Relaxed structures from a DFT study of Ga on Au's site in Au (Fm-3m)

They can include metastable forms and reference structures, such as a clean host or a free molecule. Learned potentials proposed many of the starting structures, and made any amorphous part.

A periodic cell (Au107Ga), relaxed in PBEsol:
108
Lattice="0 0 12.2475 12.2475 0 0 0 12.2475 0" pbc="T T T"
Au 2.039 0.003 2.045
Au 6.143 0.003 2.016
Au 10.182 0.003 2.016
Au 4.088 2.042 2.035
Au 8.164 2.023 2.015
Au 12.238 2.042 2.035
Au 2.039 4.086 2.037
Au 6.125 4.078 2.035
Au 10.202 4.079 2.034
Au 4.08 6.127 2.037
Au 8.163 6.126 2.046
Au 12.246 6.127 2.037
Au 2.039 8.169 2.037
Au 6.124 8.174 2.035
Au 10.202 8.176 2.035
Au 4.088 10.212 2.034
Au 8.163 10.23 2.017
Au 12.237 10.213 2.035
Au 4.083 0.004 4.076
Au 8.161 0.004 4.091
Au 12.242 0.004 4.075
Au 2.039 2.045 4.078
Au 6.124 2.042 4.072
Au 10.2 2.042 4.071
Au 4.08 4.086 4.079
Au 8.163 4.083 4.076
Au 12.244 4.086 4.079
Au 2.038 6.127 4.078
Au 6.122 6.127 4.079
Au 10.204 6.127 4.079
Au 4.08 8.168 4.078
Au 8.163 8.172 4.076
Au 12.244 8.169 4.078
Au 2.039 10.21 4.078
Au 6.123 10.212 4.072
Au 10.2 10.213 4.072
Au 2.039 0.004 6.12
Au 6.112 0.003 6.121
Au 10.211 0.004 6.12
Au 4.08 2.044 6.12
Au 12.245 2.045 6.12
Au 8.162 2.052 6.121
Au 2.039 4.086 6.12
Au 6.122 4.086 6.12
Au 10.203 4.086 6.12
Au 4.08 6.127 6.12
Au 8.163 6.127 6.12
Au 12.245 6.127 6.12
Au 2.039 8.169 6.12
Au 6.121 8.169 6.12
Au 10.204 8.169 6.12
Au 4.079 10.21 6.12
Au 8.162 10.202 6.12
Au 12.245 10.211 6.12
Au 8.163 0.002 8.15
Au 4.083 0.003 8.165
Au 12.242 0.004 8.165
Au 2.039 2.045 8.161
Au 6.124 2.041 8.169
Au 10.202 2.042 8.169
Au 4.081 4.085 8.161
Au 8.163 4.083 8.165
Au 12.245 4.086 8.162
Au 2.039 6.127 8.161
Au 6.122 6.127 8.161
Au 10.204 6.128 8.161
Au 4.08 8.168 8.161
Au 8.163 8.172 8.164
Au 12.245 8.169 8.161
Au 2.039 10.21 8.161
Au 6.124 10.211 8.169
Au 10.202 10.213 8.168
Au 2.04 0.004 10.195
Au 6.144 0.002 10.225
Au 10.183 0.004 10.225
Au 4.089 2.041 10.206
Au 8.163 2.022 10.224
Au 12.239 2.042 10.206
Au 2.04 4.086 10.203
Au 6.125 4.078 10.205
Au 10.202 4.079 10.206
Au 4.08 6.127 10.202
Au 8.164 6.127 10.194
Au 12.246 6.127 10.202
Au 2.039 8.169 10.203
Au 6.125 8.174 10.205
Au 10.202 8.176 10.205
Au 4.088 10.211 10.205
Au 8.163 10.23 10.224
Au 12.239 10.214 10.205
Au 0.01 0.004 12.245
Au 4.069 0.003 12.244
Au 6.145 2.023 12.244
Au 10.183 2.023 12.243
Au 2.04 2.053 12.244
Au 4.084 4.083 12.244
Au 8.163 4.098 12.243
Au 12.243 4.083 12.244
Au 2.039 6.127 12.244
Au 6.114 6.126 12.244
Au 10.213 6.127 12.243
Au 4.083 8.171 12.244
Au 8.164 8.155 12.244
Au 12.242 8.172 12.244
Au 2.039 10.202 12.244
Au 6.143 10.229 12.244
Au 10.183 10.231 12.244
Ga 8.159 12.244 12.246
